Relaxed structures from a DFT study of these cases, among others:
- the reaction Al(NMe2)2* + F* + HNMe2(g) → Al(NMe2)3* + HF(g) at a top Al atom (originally bonded to 4 F and 2 O) on amorphous AlOF
- the reaction Al(NMe2)3* → Al vacancy + Al(NMe2)3(g) at a top Al atom (originally bonded to 4 F and 2 O) on amorphous AlOF
- the reaction Al* + 3 F* → Al vacancy + AlF3(g) at a top Al atom (originally bonded to 4 F and 2 O) on amorphous AlOF
- the reaction Al* + 3 F* + 3 HNMe2(g) → Al vacancy + Al(NMe2)3(g) + 3 HF(g) at a top Al atom (originally bonded to 4 F and 2 O) on amorphous AlOF
- the vacancy left by removing a top Al atom (originally bonded to 4 F and 2 O) and 3 F on amorphous AlOF
- gaseous Al(NMe2)3
- the reaction Al(NMe2)2* + F* + Ga(NMe2)3(g) → Al(NMe2)3* + GaF(NMe2)2(g) at a top Al atom (originally bonded to 4 F and 2 O) on amorphous AlOF
- the reaction Al* + 3 F* + 3 Ga(NMe2)3(g) → Al vacancy + Al(NMe2)3(g) + 3 GaF(NMe2)2(g) at a top Al atom (originally bonded to 4 F and 2 O) on amorphous AlOF

They can include metastable forms and reference structures, such as a clean host or a free molecule. Learned potentials proposed many of the starting structures, and made any amorphous part.

A slab (Al36C6F33H18N3O36), relaxed in r2SCAN+rVV10 with the first 50 atoms held:
132
Lattice="11.8 0 0 0 11.8 0 0 0 30" pbc="T T F"
F 10.697 7.894 6
F 9.956 0.698 6.312
F 0.081 10.541 6.388
F 7.578 2.884 6.626
F 10.168 3.12 6.922
Al 11.182 9.065 7.038
F 0.736 4.896 7.112
F 4.406 11.67 7.09
F 0.494 1.266 7.216
F 5.581 4.692 7.21
Al 8.903 1.732 7.39
Al 10.992 11.716 7.613
F 3.149 5.864 7.743
O 7.801 0.434 7.751
O 10.007 10.14 7.834
Al 11.315 3.894 7.93
F 7.989 8.231 7.868
F 2.638 10.022 7.952
Al 6.657 3.512 8.078
O 0.449 8.503 8.326
O 5.63 2.116 8.474
Al 1.987 4.706 8.517
Al 3.735 11.307 8.586
O 10.121 1.186 8.706
Al 4.669 5.369 8.722
Al 6.506 0.613 8.793
F 8.25 3.054 8.789
O 0.904 3.211 8.783
F 10.396 4.955 8.819
Al 1.187 1.349 8.881
O 0.516 11.398 8.9
O 2.969 1.115 9.017
O 3.532 3.892 8.958
O 5.281 7.063 9.12
Al 8.951 9.459 9.069
Al 6.886 7.761 9.151
Al 1.305 9.852 9.228
F 1.041 6.029 9.378
O 5.343 11.234 9.398
Al 4.187 2.355 9.492
O 6.14 4.533 9.494
Al 11.675 7.544 9.806
O 9.956 8.141 9.762
O 7.263 9.385 9.835
O 7.86 6.577 10.014
F 2.766 10.49 10.148
Al 9.255 0.782 10.188
F 3.42 5.972 10.242
F 9.342 10.8 10.253
O 7.462 0.971 10.381
F 0.735 1.403 10.579
O 0.745 8.888 10.703
Al 5.998 10.325 10.844
Al 4.47 7.222 10.928
O 4.967 2.023 11.045
Al 6.993 5.251 10.977
Al 9.218 7.12 11.071
O 5.027 8.884 11.137
O 10.926 6.406 11.161
F 2.318 3.416 11.407
Al 6.704 2.156 11.492
O 10.048 1.221 11.612
F 11.741 3.443 11.698
O 5.531 5.992 11.726
O 7.385 3.719 11.946
O 4.723 11.146 12
F 2.656 1.067 12.066
Al 1.124 2.094 12.104
F 7.328 10.488 12.108
Al 11.527 5.124 12.165
O 3.241 7.802 12.243
Al 3.795 9.599 12.331
O 8.111 5.989 12.431
O 8.934 8.328 12.354
Al 0.563 9.424 12.36
Al 4.521 1.033 12.546
O 1.318 5.423 12.838
O 2.098 10.234 12.849
O 10.824 10.233 12.76
Al 10.601 0.208 12.873
O 6.389 1.295 13.02
Al 2.716 4.167 12.981
F 10.1 4.582 13.013
Al 8.807 9.971 13.086
O 0.478 0.774 13.162
F 3.957 2.887 13.156
F 0.725 7.927 13.213
H 10.362 2.365 13.407
Al 2.304 6.858 13.422
Al 5.357 5.885 13.476
H 10.539 6.895 13.512
O 3.648 5.503 13.609
Al 7.996 7.419 13.62
F 1.557 2.992 13.668
Al 8.253 4.579 13.66
O 9.007 11.7 13.697
Al 1.918 11.693 13.845
O 6.187 7.375 13.921
F 4.682 9.537 13.984
F 3.586 0.507 14.108
Al 7.726 1.068 14.181
H 5.816 2.792 14.194
O 7.829 9.166 14.38
C 10.147 2.458 14.466
N 8.708 2.797 14.637
C 10.378 6.7 14.568
N 6.347 4.775 14.69
N 8.991 6.25 14.846
Al 6.121 8.923 14.78
H 10.792 3.245 14.863
H 11.121 5.979 14.929
H 10.401 1.552 15.028
C 5.705 3.48 15.007
F 2.386 7.332 15.02
H 10.587 7.648 15.079
H 4.642 3.62 15.209
F 1.412 11.348 15.381
F 7.042 0.502 15.587
H 6.121 3.032 15.908
C 6.026 5.55 15.947
H 4.942 5.724 16.003
H 6.517 6.505 16.023
C 8.624 3.008 16.122
C 8.919 6.341 16.327
H 7.691 3.461 16.421
H 9.435 3.668 16.435
F 5.803 8.884 16.391
H 8.73 2.059 16.653
H 8.168 5.69 16.746
H 8.72 7.367 16.656
H 6.28 4.95 16.824
H 9.877 6.041 16.759

A slab (Al36C6F33H18N3O36), relaxed in r2SCAN+rVV10 with the first 50 atoms held:
132
Lattice="11.8 0 0 0 11.8 0 0 0 30" pbc="T T F"
F 10.697 7.894 6
F 9.956 0.698 6.312
F 0.081 10.541 6.388
F 7.578 2.884 6.626
F 10.168 3.12 6.922
Al 11.182 9.065 7.038
F 0.736 4.896 7.112
F 4.406 11.67 7.09
F 0.494 1.266 7.216
F 5.581 4.692 7.21
Al 8.903 1.732 7.39
Al 10.992 11.716 7.613
F 3.149 5.864 7.743
O 7.801 0.434 7.751
O 10.007 10.14 7.834
Al 11.315 3.894 7.93
F 7.989 8.231 7.868
F 2.638 10.022 7.952
Al 6.657 3.512 8.078
O 0.449 8.503 8.326
O 5.63 2.116 8.474
Al 1.987 4.706 8.517
Al 3.735 11.307 8.586
O 10.121 1.186 8.706
Al 4.669 5.369 8.722
Al 6.506 0.613 8.793
F 8.25 3.054 8.789
O 0.904 3.211 8.783
F 10.396 4.955 8.819
Al 1.187 1.349 8.881
O 0.516 11.398 8.9
O 2.969 1.115 9.017
O 3.532 3.892 8.958
O 5.281 7.063 9.12
Al 8.951 9.459 9.069
Al 6.886 7.761 9.151
Al 1.305 9.852 9.228
F 1.041 6.029 9.378
O 5.343 11.234 9.398
Al 4.187 2.355 9.492
O 6.14 4.533 9.494
Al 11.675 7.544 9.806
O 9.956 8.141 9.762
O 7.263 9.385 9.835
O 7.86 6.577 10.014
F 2.766 10.49 10.148
Al 9.255 0.782 10.188
F 3.42 5.972 10.242
F 9.342 10.8 10.253
O 7.462 0.971 10.381
F 0.75 1.443 10.596
O 0.757 8.887 10.706
Al 5.942 10.302 10.792
Al 4.49 7.201 10.938
O 4.932 2.007 11.031
Al 7.012 5.208 10.96
Al 9.257 7.069 11.07
O 5.018 8.873 11.126
O 10.987 6.413 11.164
Al 6.675 2.179 11.448
F 2.386 3.421 11.438
O 10.062 1.186 11.617
O 5.612 6.039 11.745
F 11.763 3.492 11.756
O 7.382 3.688 11.75
O 4.715 11.131 12.02
F 2.657 1.076 12.057
Al 1.149 2.141 12.129
Al 11.672 5.194 12.2
F 7.183 10.534 12.159
O 3.274 7.787 12.257
O 9.05 8.33 12.324
Al 0.704 9.376 12.377
Al 3.837 9.567 12.388
Al 4.463 1.044 12.522
O 8.25 5.977 12.544
O 1.477 5.43 12.838
Al 10.632 0.26 12.912
O 2.16 10.242 12.872
O 11.022 10.233 12.908
O 6.321 1.245 12.954
Al 2.848 4.164 13.013
O 0.5 0.822 13.197
F 4.062 2.859 13.213
F 0.823 7.894 13.237
F 10.426 4.878 13.318
Al 9.312 9.759 13.298
H 10.259 2.518 13.514
Al 5.513 5.955 13.512
Al 2.437 6.826 13.478
Al 7.288 11.734 13.47
O 3.8 5.498 13.644
Al 8.055 7.484 13.616
O 9.022 11.522 13.619
F 1.659 3.005 13.686
H 10.688 7.146 13.727
O 6.283 7.509 13.915
Al 1.906 11.685 13.881
F 4.637 9.422 14.014
F 3.558 0.51 14.122
H 6.391 2.934 14.064
Al 8.581 4.91 14.096
O 8.058 9.16 14.404
C 10.206 2.567 14.604
F 6.398 11.001 14.746
N 6.537 4.923 14.759
C 10.455 7.086 14.781
Al 6.253 9.111 14.792
C 6.139 3.509 14.936
H 10.1 1.544 15.02
H 11.182 2.926 14.972
N 9.092 3.389 14.991
N 9.086 6.583 14.999
H 5.067 3.44 15.125
F 2.454 7.3 15.074
H 10.564 8.093 15.213
H 11.207 6.458 15.268
F 1.369 11.272 15.387
H 6.65 3.075 15.795
H 4.908 5.442 16.039
C 5.999 5.558 16.017
H 6.219 6.614 16.105
C 8.972 3.362 16.438
C 8.86 6.795 16.445
F 5.991 8.864 16.404
H 8.767 7.863 16.666
H 8.71 2.36 16.811
H 8.207 4.051 16.793
H 7.974 6.297 16.804
H 9.915 3.647 16.934
H 6.382 5.033 16.895
H 9.713 6.402 17.004

A slab (Al36C6F33H18N3O36), relaxed in r2SCAN+rVV10 with the first 50 atoms held:
132
Lattice="11.8 0 0 0 11.8 0 0 0 30" pbc="T T F"
F 10.697 7.894 6
F 9.956 0.698 6.312
F 0.081 10.541 6.388
F 7.578 2.884 6.626
F 10.168 3.12 6.922
Al 11.182 9.065 7.038
F 0.736 4.896 7.112
F 4.406 11.67 7.09
F 0.494 1.266 7.216
F 5.581 4.692 7.21
Al 8.903 1.732 7.39
Al 10.992 11.716 7.613
F 3.149 5.864 7.743
O 7.801 0.434 7.751
O 10.007 10.14 7.834
Al 11.315 3.894 7.93
F 7.989 8.231 7.868
F 2.638 10.022 7.952
Al 6.657 3.512 8.078
O 0.449 8.503 8.326
O 5.63 2.116 8.474
Al 1.987 4.706 8.517
Al 3.735 11.307 8.586
O 10.121 1.186 8.706
Al 4.669 5.369 8.722
Al 6.506 0.613 8.793
F 8.25 3.054 8.789
O 0.904 3.211 8.783
F 10.396 4.955 8.819
Al 1.187 1.349 8.881
O 0.516 11.398 8.9
O 2.969 1.115 9.017
O 3.532 3.892 8.958
O 5.281 7.063 9.12
Al 8.951 9.459 9.069
Al 6.886 7.761 9.151
Al 1.305 9.852 9.228
F 1.041 6.029 9.378
O 5.343 11.234 9.398
Al 4.187 2.355 9.492
O 6.14 4.533 9.494
Al 11.675 7.544 9.806
O 9.956 8.141 9.762
O 7.263 9.385 9.835
O 7.86 6.577 10.014
F 2.766 10.49 10.148
Al 9.255 0.782 10.188
F 3.42 5.972 10.242
F 9.342 10.8 10.253
O 7.462 0.971 10.381
F 0.939 1.509 10.643
O 0.743 8.903 10.694
Al 6.016 10.274 10.825
Al 4.443 7.216 10.9
Al 6.967 5.274 10.984
O 4.911 2.047 11.119
Al 9.22 7.111 11.07
O 5.063 8.835 11.141
O 10.919 6.419 11.176
Al 6.698 2.155 11.469
F 0.136 3.657 11.494
O 10.073 1.266 11.596
O 5.498 6.014 11.72
O 7.354 3.707 11.918
O 4.734 11.058 11.93
O 3.163 7.838 12.148
F 7.344 10.464 12.097
Al 1.085 2.234 12.223
F 2.711 1.106 12.275
F 2.547 3.451 12.256
Al 11.446 5.165 12.251
Al 0.576 9.5 12.333
Al 3.792 9.555 12.312
O 8.078 5.963 12.414
O 8.934 8.287 12.371
Al 4.651 0.857 12.523
O 10.813 10.25 12.698
Al 10.618 0.22 12.842
O 2.135 10.278 12.82
O 6.42 1.2 12.937
F 10.021 4.435 12.942
O 0.492 0.764 13.125
Al 8.832 9.935 13.082
O 1.066 5.602 13.179
F 0.656 8.049 13.244
H 5.089 3.211 13.28
Al 2.238 7.02 13.434
Al 5.201 5.961 13.45
Al 8.096 4.486 13.592
O 3.496 5.657 13.627
H 10.479 6.753 13.592
Al 7.948 7.378 13.618
H 10.374 2.398 13.709
O 9.039 11.669 13.673
F 0.866 3.111 13.782
Al 2.24 4.386 13.795
Al 2.032 11.785 13.762
F 4.703 9.531 13.949
O 6.151 7.349 13.981
F 3.833 0.537 14.109
Al 7.704 0.946 14.131
C 5.324 3.4 14.33
N 6.128 4.639 14.442
O 7.824 9.137 14.368
N 8.498 2.694 14.636
C 10.27 6.522 14.636
C 9.97 2.482 14.71
H 5.815 2.53 14.754
Al 6.118 8.922 14.806
H 4.393 3.509 14.884
N 8.848 6.157 14.852
F 2.495 7.728 14.926
H 10.954 5.749 14.997
H 10.467 3.332 15.184
H 10.517 7.444 15.177
H 10.215 1.597 15.308
F 1.637 11.54 15.344
F 6.92 0.243 15.423
F 2.506 3.939 15.384
C 5.788 5.156 15.819
H 4.699 5.207 15.925
H 6.178 6.151 15.979
C 8.104 2.843 16.077
H 7.029 2.812 16.205
C 8.717 6.301 16.325
F 5.801 8.9 16.415
H 8.495 3.776 16.484
H 6.151 4.495 16.604
H 8.748 7.356 16.616
H 8.518 2.019 16.663
H 7.805 5.871 16.711
H 9.555 5.802 16.823

A slab (Al36C6F33H18N3O36), relaxed in r2SCAN+rVV10 with the first 50 atoms held:
132
Lattice="11.8 0 0 0 11.8 0 0 0 30" pbc="T T F"
F 10.697 7.894 6
F 9.956 0.698 6.312
F 0.081 10.541 6.388
F 7.578 2.884 6.626
F 10.168 3.12 6.922
Al 11.182 9.065 7.038
F 0.736 4.896 7.112
F 4.406 11.67 7.09
F 0.494 1.266 7.216
F 5.581 4.692 7.21
Al 8.903 1.732 7.39
Al 10.992 11.716 7.613
F 3.149 5.864 7.743
O 7.801 0.434 7.751
O 10.007 10.14 7.834
Al 11.315 3.894 7.93
F 7.989 8.231 7.868
F 2.638 10.022 7.952
Al 6.657 3.512 8.078
O 0.449 8.503 8.326
O 5.63 2.116 8.474
Al 1.987 4.706 8.517
Al 3.735 11.307 8.586
O 10.121 1.186 8.706
Al 4.669 5.369 8.722
Al 6.506 0.613 8.793
F 8.25 3.054 8.789
O 0.904 3.211 8.783
F 10.396 4.955 8.819
Al 1.187 1.349 8.881
O 0.516 11.398 8.9
O 2.969 1.115 9.017
O 3.532 3.892 8.958
O 5.281 7.063 9.12
Al 8.951 9.459 9.069
Al 6.886 7.761 9.151
Al 1.305 9.852 9.228
F 1.041 6.029 9.378
O 5.343 11.234 9.398
Al 4.187 2.355 9.492
O 6.14 4.533 9.494
Al 11.675 7.544 9.806
O 9.956 8.141 9.762
O 7.263 9.385 9.835
O 7.86 6.577 10.014
F 2.766 10.49 10.148
Al 9.255 0.782 10.188
F 3.42 5.972 10.242
F 9.342 10.8 10.253
O 7.462 0.971 10.381
F 0.767 1.446 10.602
O 0.77 8.877 10.701
Al 5.945 10.309 10.797
Al 4.489 7.204 10.938
O 4.922 2.014 11.037
Al 7.007 5.207 10.96
Al 9.258 7.065 11.067
O 5.023 8.875 11.131
O 10.985 6.41 11.173
Al 6.668 2.181 11.439
F 2.381 3.425 11.457
O 10.08 1.202 11.603
O 7.388 3.685 11.735
F 11.751 3.493 11.772
O 5.613 6.045 11.75
O 4.707 11.138 12.012
F 2.65 1.08 12.094
Al 1.137 2.155 12.14
Al 11.657 5.192 12.226
F 7.175 10.564 12.156
O 3.274 7.792 12.26
O 9.041 8.34 12.298
Al 0.726 9.368 12.368
Al 3.839 9.575 12.387
Al 4.471 1.046 12.533
O 8.254 5.995 12.569
Al 10.658 0.233 12.863
O 6.325 1.249 12.948
O 1.467 5.433 12.855
O 11.041 10.218 12.87
O 2.166 10.252 12.866
Al 2.841 4.167 13.034
O 0.489 0.834 13.207
F 4.064 2.87 13.236
F 0.829 7.894 13.239
F 10.411 4.863 13.344
Al 9.324 9.759 13.264
H 9.171 2.315 13.536
Al 5.5 5.979 13.519
Al 2.434 6.831 13.483
Al 7.319 11.758 13.485
Al 8.029 7.527 13.589
O 9.056 11.505 13.567
F 1.648 3.01 13.704
O 3.792 5.508 13.654
H 10.704 7.128 13.722
O 6.265 7.538 13.916
Al 1.919 11.702 13.869
H 6.545 2.992 14.014
F 4.627 9.452 14.019
F 3.578 0.508 14.133
Al 8.597 5.018 14.174
O 8.037 9.204 14.36
C 9.216 2.286 14.63
N 6.536 4.969 14.752
C 10.461 7.154 14.775
Al 6.244 9.147 14.785
F 6.4 11.036 14.751
H 10.148 1.76 14.935
C 6.251 3.529 14.9
H 8.396 1.616 14.996
N 9.08 6.702 15.013
H 5.188 3.365 15.081
F 2.46 7.324 15.074
H 10.59 8.19 15.129
N 9.116 3.585 15.176
H 11.195 6.552 15.321
F 1.383 11.282 15.375
H 6.799 3.127 15.753
C 6.039 5.526 16.055
H 6.092 6.609 16.111
H 4.99 5.238 16.187
C 8.82 7.061 16.424
F 6 8.891 16.399
H 8.832 8.148 16.539
C 9.179 3.556 16.618
H 7.867 6.701 16.777
H 6.598 5.087 16.884
H 10.152 3.179 16.968
H 9.042 4.549 17.043
H 8.411 2.896 17.063
H 9.608 6.647 17.059

A slab (Al36C6F33H18N3O36), relaxed in r2SCAN+rVV10 with the first 50 atoms held:
132
Lattice="11.8 0 0 0 11.8 0 0 0 30" pbc="T T F"
F 10.697 7.894 6
F 9.956 0.698 6.312
F 0.081 10.541 6.388
F 7.578 2.884 6.626
F 10.168 3.12 6.922
Al 11.182 9.065 7.038
F 0.736 4.896 7.112
F 4.406 11.67 7.09
F 0.494 1.266 7.216
F 5.581 4.692 7.21
Al 8.903 1.732 7.39
Al 10.992 11.716 7.613
F 3.149 5.864 7.743
O 7.801 0.434 7.751
O 10.007 10.14 7.834
Al 11.315 3.894 7.93
F 7.989 8.231 7.868
F 2.638 10.022 7.952
Al 6.657 3.512 8.078
O 0.449 8.503 8.326
O 5.63 2.116 8.474
Al 1.987 4.706 8.517
Al 3.735 11.307 8.586
O 10.121 1.186 8.706
Al 4.669 5.369 8.722
Al 6.506 0.613 8.793
F 8.25 3.054 8.789
O 0.904 3.211 8.783
F 10.396 4.955 8.819
Al 1.187 1.349 8.881
O 0.516 11.398 8.9
O 2.969 1.115 9.017
O 3.532 3.892 8.958
O 5.281 7.063 9.12
Al 8.951 9.459 9.069
Al 6.886 7.761 9.151
Al 1.305 9.852 9.228
F 1.041 6.029 9.378
O 5.343 11.234 9.398
Al 4.187 2.355 9.492
O 6.14 4.533 9.494
Al 11.675 7.544 9.806
O 9.956 8.141 9.762
O 7.263 9.385 9.835
O 7.86 6.577 10.014
F 2.766 10.49 10.148
Al 9.255 0.782 10.188
F 3.42 5.972 10.242
F 9.342 10.8 10.253
O 7.462 0.971 10.381
F 0.735 1.403 10.579
O 0.745 8.888 10.703
Al 5.998 10.325 10.844
Al 4.47 7.222 10.928
O 4.967 2.023 11.045
Al 6.993 5.251 10.977
Al 9.218 7.12 11.071
O 5.027 8.884 11.136
O 10.926 6.406 11.161
F 2.318 3.416 11.407
Al 6.704 2.156 11.492
O 10.048 1.221 11.612
F 11.741 3.443 11.698
O 5.531 5.992 11.725
O 7.385 3.719 11.946
O 4.723 11.146 12
F 2.656 1.067 12.065
Al 1.124 2.094 12.104
F 7.328 10.488 12.108
Al 11.527 5.124 12.164
O 3.241 7.802 12.243
Al 3.794 9.599 12.331
O 8.111 5.99 12.431
O 8.934 8.328 12.354
Al 0.563 9.424 12.36
Al 4.521 1.033 12.546
O 1.318 5.423 12.838
O 2.098 10.234 12.849
O 10.824 10.233 12.76
Al 10.602 0.208 12.873
O 6.389 1.295 13.02
Al 2.716 4.167 12.981
F 10.1 4.582 13.013
Al 8.808 9.972 13.086
O 0.479 0.774 13.162
F 3.957 2.887 13.156
F 0.725 7.927 13.214
H 10.361 2.365 13.407
Al 2.304 6.857 13.422
Al 5.357 5.885 13.476
H 10.539 6.896 13.513
O 3.648 5.502 13.609
Al 7.996 7.419 13.62
F 1.558 2.992 13.668
Al 8.253 4.579 13.66
O 9.007 11.7 13.697
Al 1.917 11.693 13.846
O 6.188 7.375 13.921
F 4.682 9.537 13.984
F 3.585 0.507 14.108
Al 7.726 1.068 14.181
H 5.816 2.792 14.193
O 7.83 9.166 14.381
C 10.147 2.459 14.466
N 8.708 2.798 14.637
C 10.378 6.7 14.569
N 6.347 4.776 14.69
N 8.991 6.25 14.846
Al 6.121 8.923 14.78
H 10.792 3.245 14.863
H 11.121 5.978 14.929
H 10.401 1.552 15.028
C 5.705 3.48 15.007
F 2.386 7.332 15.02
H 10.588 7.647 15.081
H 4.642 3.62 15.209
F 1.411 11.347 15.381
F 7.042 0.502 15.587
H 6.121 3.032 15.907
C 6.025 5.55 15.947
H 4.941 5.724 16.002
H 6.515 6.506 16.023
C 8.624 3.008 16.122
C 8.917 6.342 16.327
H 7.691 3.462 16.421
H 9.436 3.668 16.435
F 5.804 8.884 16.391
H 8.729 2.059 16.653
H 8.168 5.688 16.745
H 8.716 7.367 16.656
H 6.279 4.95 16.824
H 9.876 6.044 16.76

A slab (Al36C6F33H18N3O36), relaxed in r2SCAN+rVV10 with the first 50 atoms held:
132
Lattice="11.8 0 0 0 11.8 0 0 0 30" pbc="T T F"
F 10.697 7.894 6
F 9.956 0.698 6.312
F 0.081 10.541 6.388
F 7.578 2.884 6.626
F 10.168 3.12 6.922
Al 11.182 9.065 7.038
F 0.736 4.896 7.112
F 4.406 11.67 7.09
F 0.494 1.266 7.216
F 5.581 4.692 7.21
Al 8.903 1.732 7.39
Al 10.992 11.716 7.613
F 3.149 5.864 7.743
O 7.801 0.434 7.751
O 10.007 10.14 7.834
Al 11.315 3.894 7.93
F 7.989 8.231 7.868
F 2.638 10.022 7.952
Al 6.657 3.512 8.078
O 0.449 8.503 8.326
O 5.63 2.116 8.474
Al 1.987 4.706 8.517
Al 3.735 11.307 8.586
O 10.121 1.186 8.706
Al 4.669 5.369 8.722
Al 6.506 0.613 8.793
F 8.25 3.054 8.789
O 0.904 3.211 8.783
F 10.396 4.955 8.819
Al 1.187 1.349 8.881
O 0.516 11.398 8.9
O 2.969 1.115 9.017
O 3.532 3.892 8.958
O 5.281 7.063 9.12
Al 8.951 9.459 9.069
Al 6.886 7.761 9.151
Al 1.305 9.852 9.228
F 1.041 6.029 9.378
O 5.343 11.234 9.398
Al 4.187 2.355 9.492
O 6.14 4.533 9.494
Al 11.675 7.544 9.806
O 9.956 8.141 9.762
O 7.263 9.385 9.835
O 7.86 6.577 10.014
F 2.766 10.49 10.148
Al 9.255 0.782 10.188
F 3.42 5.972 10.242
F 9.342 10.8 10.253
O 7.462 0.971 10.381
F 0.751 1.444 10.596
O 0.757 8.887 10.706
Al 5.943 10.303 10.793
Al 4.491 7.201 10.938
O 4.932 2.007 11.031
Al 7.012 5.208 10.959
Al 9.257 7.069 11.07
O 5.02 8.873 11.127
O 10.987 6.413 11.163
Al 6.675 2.179 11.448
F 2.384 3.421 11.438
O 10.062 1.187 11.617
O 7.382 3.689 11.749
O 5.613 6.04 11.745
F 11.761 3.493 11.759
O 4.716 11.131 12.019
F 2.657 1.076 12.06
Al 1.148 2.142 12.129
Al 11.672 5.195 12.202
F 7.185 10.537 12.159
O 3.273 7.788 12.256
O 9.051 8.33 12.324
Al 0.704 9.377 12.377
Al 3.837 9.567 12.388
Al 4.465 1.043 12.522
O 8.251 5.977 12.546
O 1.478 5.431 12.838
Al 10.634 0.261 12.912
O 2.161 10.243 12.871
O 11.022 10.234 12.905
O 6.321 1.245 12.954
Al 2.849 4.165 13.013
O 0.5 0.823 13.197
F 4.063 2.861 13.212
F 0.822 7.895 13.236
F 10.428 4.883 13.323
Al 9.312 9.761 13.296
H 10.263 2.517 13.523
Al 5.514 5.955 13.512
Al 2.438 6.827 13.477
Al 7.29 11.736 13.472
O 3.801 5.499 13.644
Al 8.054 7.485 13.616
O 9.024 11.524 13.621
F 1.66 3.007 13.687
H 10.693 7.15 13.736
O 6.283 7.509 13.917
Al 1.909 11.688 13.878
F 4.637 9.423 14.014
F 3.563 0.511 14.121
H 6.4 2.936 14.063
Al 8.583 4.914 14.099
O 8.055 9.163 14.401
C 10.209 2.571 14.612
F 6.396 11.004 14.747
N 6.535 4.924 14.761
C 10.453 7.092 14.789
Al 6.253 9.112 14.792
C 6.142 3.508 14.935
H 10.106 1.551 15.032
H 11.183 2.936 14.979
N 9.091 3.392 14.994
N 9.085 6.588 15.001
H 5.07 3.434 15.119
F 2.455 7.304 15.072
H 10.559 8.101 15.219
H 11.205 6.468 15.282
F 1.375 11.278 15.386
H 6.652 3.075 15.795
H 4.9 5.432 16.037
C 5.99 5.555 16.018
H 6.204 6.613 16.106
C 8.969 3.374 16.441
C 8.848 6.801 16.446
F 5.991 8.865 16.404
H 8.742 7.868 16.665
H 8.7 2.376 16.82
H 8.209 4.071 16.79
H 7.964 6.295 16.799
H 9.913 3.656 16.937
H 6.372 5.033 16.898
H 9.702 6.418 17.011
